Relaxed structures from a DFT study of these cases:
- cleavage on the (100) plane of Ru (Fm-3m)
- the (100) surface of Ru (Fm-3m); cut between atomic planes 1.89 Å apart

They can include metastable forms, forms that only their symmetry keeps from distorting, and reference structures, such as a clean host or a free molecule. Many lattices were held, and may come from another functional. Learned potentials proposed many of the starting structures, and made any amorphous part.

A slab (9 Ru atoms), relaxed in r2SCAN with the first 3 atoms held:
9
Lattice="2.6762 0 0 0 2.6762 0 0 0 27.6" pbc="T T F"
Ru 0 2.676 11.927
Ru 1.338 1.338 13.819
Ru 0 2.676 15.711
Ru 1.338 1.338 6.356
Ru 0 2.676 8.107
Ru 1.338 1.338 10.079
Ru 1.338 1.338 17.559
Ru 0 2.676 19.532
Ru 1.338 1.338 21.282

The crystal (Ru), relaxed in PBEsol with the lattice free:
{"group": "Fm-3m", "cell": {"a": 3.769}, "sites": [["Ru", "4a", 0, 0, 0]]}

The crystal (Ru), relaxed in RPBE with the lattice free:
{"group": "Fm-3m", "cell": {"a": 3.829}, "sites": [["Ru", "4a", 0, 0, 0]]}
